Relaxed structures from a DFT study of N on O's site in amorphous In-Ga-Zn oxide (In:Ga:Zn = 3:2:1)

They can include metastable forms and reference structures, such as a clean host or a free molecule. Learned potentials proposed many of the starting structures, and made any amorphous part.

A periodic cell (Ga24In36NO101Zn12, charge -1), relaxed in HSE06:
174
Lattice="12.9798 0 0 0 12.9798 0 0 0 12.9798" pbc="T T T"
O 2.347 3.298 0.02
O 1.864 6.707 0.087
O 3.598 11.184 0.147
O 4.532 4.955 0.281
Ga 10.03 1.097 0.549
In 8.066 3.253 0.498
In 8.264 7.562 0.47
O 0.491 9.227 0.588
In 10.946 5.042 0.661
O 8.192 1.08 0.832
In 4.46 2.907 0.782
O 4.291 8.557 0.848
Ga 0.918 3.739 1.117
O 8.991 5.563 1.12
Zn 4.004 12.95 1.104
O 12.085 6.781 1.182
O 11.144 12.799 1.205
O 10.184 2.844 1.265
In 9.837 10.841 1.344
In 0.215 0.415 1.534
Ga 5.746 5.749 1.52
Zn 2.86 7.459 1.579
Ga 4.611 10.146 1.671
O 9.392 8.698 1.821
O 0.79 11.436 1.86
O 6.817 4.126 2.032
O 2.397 0.471 2.137
O 0.091 2.37 2.056
O 5.339 11.845 2.057
O 5.373 1.469 2.189
In 7.062 0.151 2.351
O 1.542 4.904 2.449
O 4.267 6.317 2.597
In 0.048 9.477 2.648
O 6.932 6.757 2.671
O 8.374 11.541 2.66
O 3.966 3.478 2.77
O 11.487 4.786 2.881
O 3.185 10.401 2.946
O 11.169 10.469 2.882
In 0.042 6.262 3.035
O 1.542 7.867 2.979
In 11.307 2.751 3.151
In 8.312 5.224 3.168
O 5.794 9.555 3.151
Ga 3.178 5.01 3.341
In 3.38 1.641 3.543
Ga 10.077 8.183 3.498
Ga 1.772 11.876 3.47
Zn 6.144 2.858 3.554
O 10.383 0.9 3.827
O 11.915 7.988 3.837
O 0.147 0.075 3.925
In 5.606 7.642 3.942
In 7.56 10.245 4.09
O 7.459 1.335 4.168
In 4.619 11.374 4.172
In 11.286 12.014 4.193
O 9.345 3.649 4.308
O 9.533 6.521 4.257
O 0.91 10.44 4.366
In 2.467 9.053 4.622
O 3.043 12.749 4.607
Ga 9.114 1.809 4.759
Zn 10.943 5.188 4.846
O 9.148 9.176 4.763
O 1.887 2.421 4.89
O 6.65 4.259 4.933
O 3.881 7.589 4.931
O 6.455 11.845 4.87
O 4.841 1.854 5.049
Ga 0.415 1.391 5.194
O 3.192 4.919 5.18
O 12.958 5.6 5.179
O 12.067 2.647 5.272
O 6.571 8.502 5.634
Zn 12.671 7.536 5.703
O 3.898 10.282 5.774
In 6.382 0.58 6.04
In 1.339 4.15 6.084
Zn 8.429 7.809 6.062
O 11.18 11.409 6.149
In 5 3.686 6.19
O 1.471 8.056 6.222
Zn 3.081 1.116 6.312
In 8.282 4.14 6.38
O 9.327 2.028 6.583
In 3.396 6.615 6.633
O 1.025 0.61 6.811
O 10.455 4.766 6.767
O 7.886 6.136 6.873
O 11.122 7.768 6.854
O 6.531 2.351 7.087
O 3.326 2.911 7.213
O 4.471 0.018 7.287
Ga 5.792 8.74 7.285
Ga 4.248 11.16 7.321
O 7.871 12.546 7.258
In 11.247 2.858 7.383
In 12.572 12.208 7.493
O 5.018 5.304 7.61
Zn 1.505 9.296 7.639
O 8.599 9.293 7.638
In 10.669 9.746 7.581
O 2.065 5.457 7.688
O 0.36 3.13 7.768
O 4.06 8.223 7.806
Ga 9.479 0.296 7.939
Ga 10.841 6.24 7.852
O 5.924 10.508 7.852
O 11.293 0.805 8.027
O 12.768 10.228 8.144
Ga 7.819 10.941 8.234
Ga 6.683 5.878 8.318
O 2.721 10.718 8.266
O 7.854 4.062 8.5
O 6.529 7.751 8.646
O 9.781 11.521 8.677
Ga 0.954 1.696 8.765
Ga 7.213 2.34 8.806
In 3.086 4.043 8.933
O 12.165 5.85 9.038
Zn 4.338 0.912 9.056
Zn 0.984 6.395 9.071
O 9.615 6.627 9.198
O 8.693 1.304 9.296
O 1.544 8.212 9.336
O 0.725 12.812 9.317
O 10.77 3.347 9.511
O 2.66 1.92 9.554
In 8.259 8.271 9.641
O 10.72 9.014 9.705
Ga 2.14 11.675 9.699
O 5.874 1.678 9.824
In 3.567 8.411 9.812
O 7.832 10.328 10.078
In 9.006 4.908 10.25
O 7.06 5.829 10.194
In 12.809 9.533 10.216
O 3.675 12.43 10.314
O 1.482 4.91 10.351
O 0.235 2.122 10.548
Ga 9.696 2.195 10.582
O 4.138 4.233 10.633
In 12.41 4.256 10.63
Zn 10.02 10.818 10.588
Ga 10.754 7.288 10.763
O 1.632 10.441 10.944
O 4.755 9.607 10.986
In 12.351 0.204 11.079
O 11.865 11.218 11.083
O 4.213 7.031 11.214
O 12.46 7.791 11.315
N 8.59 3.349 11.488
In 5.896 4.841 11.521
O 10.786 5.521 11.475
O 9.113 7.81 11.546
Ga 4.547 11.345 11.52
In 2.216 1.712 11.625
O 10.571 1.05 11.716
Zn 5.956 1.175 11.677
In 2.87 5.373 11.904
Ga 7.417 10.718 11.87
O 6.184 12.117 11.882
Ga 5.294 8.167 12.305
O 9.141 11.059 12.408
O 0.979 0.129 12.481
O 4.048 1.175 12.53
O 6.149 2.951 12.527
O 12.672 4.191 12.819
O 6.834 9.21 12.754
O 6.43 6.607 12.93
Ga 0.231 7.516 12.952
In 1.515 10.924 12.953
